Relaxed surfaces of SbMgKPLi (P4/nmm)

Miller indices refer to the conventional cell with roughly a = 4.5 Å, c = 11.5 Å. A slab's termination, or an adsorbate's site, needn't be the most stable one. Unless it was free, the lattice is the bulk crystal's, which may come from another functional.

A (101) slab (6 K, 6 Li, 6 Mg, 6 P and 6 Sb atoms), relaxed in r2SCAN+rVV10:
30
Lattice="4.4796 0 0 0 12.3013 0 0 0 28.1518" pbc="T T F"
K 3.36 6.575 7.767
Sb 1.12 9.317 8.866
Mg 3.36 3.304 9.092
P 1.12 4.513 9.26
Li 3.36 11.406 9.316
Li 1.12 6.802 10.269
P 3.36 1.231 10.523
Sb 3.36 8.749 10.714
Mg 1.12 2.45 10.941
K 1.12 11.422 11.93
K 3.36 5.029 12.031
Mg 3.36 1.683 13.072
Sb 1.12 7.719 13.147
P 1.12 2.943 13.552
Li 3.36 9.629 13.57
Li 1.12 5.186 14.582
P 3.36 11.871 14.6
Sb 3.36 7.096 15.005
Mg 1.12 0.831 15.08
K 1.12 9.786 16.121
K 3.36 3.393 16.222
Mg 3.36 0.064 17.211
Sb 1.12 6.066 17.438
P 1.12 1.282 17.629
Li 3.36 8.012 17.882
Li 1.12 3.409 18.836
P 3.36 10.302 18.891
Mg 1.12 11.511 19.06
Sb 3.36 5.498 19.285
K 1.12 8.24 20.385

A (101) slab (6 K, 6 Li, 6 Mg, 6 P and 6 Sb atoms), relaxed in r2SCAN+rVV10 with the first 10 atoms held:
30
Lattice="4.4796 0 0 0 12.3013 0 0 0 27.0709" pbc="T T F"
K 3.36 5.051 11.952
K 1.12 11.395 12.028
Mg 3.36 1.665 13.033
Sb 1.12 7.815 13.033
P 1.12 2.93 13.528
Li 3.36 9.558 13.714
Li 1.12 5.257 14.437
P 3.36 11.885 14.624
Mg 1.12 0.849 15.119
Sb 3.36 7 15.119
K 3.36 6.808 7.71
K 1.12 0.682 7.946
Sb 1.12 9.432 8.793
Mg 3.36 3.453 9.067
P 1.12 4.548 9.177
Li 3.36 11.133 9.652
Li 1.12 6.885 10.245
P 3.36 1.252 10.326
Sb 3.36 8.668 10.762
Mg 1.12 2.518 10.97
K 3.36 3.447 16.175
K 1.12 9.745 16.381
Mg 3.36 0.205 17.267
Sb 1.12 6.328 17.435
P 1.12 1.441 17.583
Li 1.12 3.478 18.851
P 3.36 10.588 18.885
Sb 3.36 5.486 19.101
Li 3.36 8.259 19.2
Mg 1.12 11.648 19.167

A (001) slab (2 K, 2 Li, 2 Mg, 2 P and 2 Sb atoms), relaxed in r2SCAN+rVV10 with the first 3 atoms held:
10
Lattice="4.4796 0 0 0 4.4796 0 0 0 25.9199" pbc="T T F"
P 3.36 3.36 11.899
K 1.12 1.12 13.3
Li 3.36 3.36 14.397
K 3.36 3.36 7.856
P 1.12 1.12 9.153
Mg 3.36 1.12 10.544
Mg 1.12 3.36 10.544
Sb 3.36 1.12 16.268
Sb 1.12 3.36 16.268
Li 1.12 1.12 17.937

A (100) slab (6 K, 6 Li, 6 Mg, 6 P and 6 Sb atoms), relaxed in r2SCAN+rVV10:
30
Lattice="4.4796 0 0 0 11.4566 0 0 0 26.759" pbc="T T F"
Li 1.12 2.085 7.445
K 1.12 8.441 7.727
P 1.12 4.489 7.819
Sb 3.36 11.398 7.82
Mg 3.36 5.465 7.966
Sb 1.12 0.078 9.748
K 3.36 2.906 10.001
Mg 1.12 5.748 10.047
P 3.36 7.122 10
Li 3.36 9.599 10.032
Li 1.12 1.9 12.152
P 1.12 4.378 12.276
Mg 3.36 5.729 12.254
K 1.12 8.495 12.261
Sb 3.36 11.424 12.402
Sb 1.12 0.032 14.357
K 3.36 2.961 14.498
Mg 1.12 5.728 14.505
P 3.36 7.079 14.483
Li 3.36 9.556 14.607
Li 1.12 1.857 16.727
Mg 3.36 5.708 16.712
P 1.12 4.334 16.759
K 1.12 8.551 16.758
Sb 3.36 11.379 17.011
Mg 1.12 5.991 18.793
Sb 1.12 0.059 18.939
P 3.36 6.967 18.94
K 3.36 3.016 19.032
Li 3.36 9.371 19.314

A (102) slab (6 K, 6 Li, 6 Mg, 6 P and 6 Sb atoms), relaxed in r2SCAN+rVV10:
30
Lattice="4.4796 0 0 0 14.5438 0 0 0 25.6047" pbc="T T F"
Li 3.36 13.865 7.997
K 3.36 7.399 8.149
Sb 3.36 10.972 8.341
Mg 3.36 3.771 8.584
P 1.12 4.86 9.108
P 3.36 1.32 9.334
Sb 1.12 9.827 9.876
Mg 1.12 2.394 10.098
K 1.12 13.388 10.337
Li 1.12 6.887 10.618
Li 3.36 11.144 11.293
Mg 3.36 1.058 11.921
K 3.36 4.625 11.909
Sb 3.36 8.256 12.03
P 1.12 2.141 12.744
P 3.36 13.15 12.861
Sb 1.12 7.034 13.575
K 1.12 10.665 13.695
Mg 1.12 14.232 13.684
Li 1.12 4.146 14.311
Li 3.36 8.403 14.986
K 3.36 1.902 15.268
Mg 3.36 12.896 15.506
Sb 3.36 5.463 15.729
P 1.12 13.97 16.271
P 3.36 10.43 16.497
Mg 1.12 11.519 17.021
Sb 1.12 4.318 17.263
K 1.12 7.891 17.456
Li 1.12 1.425 17.608
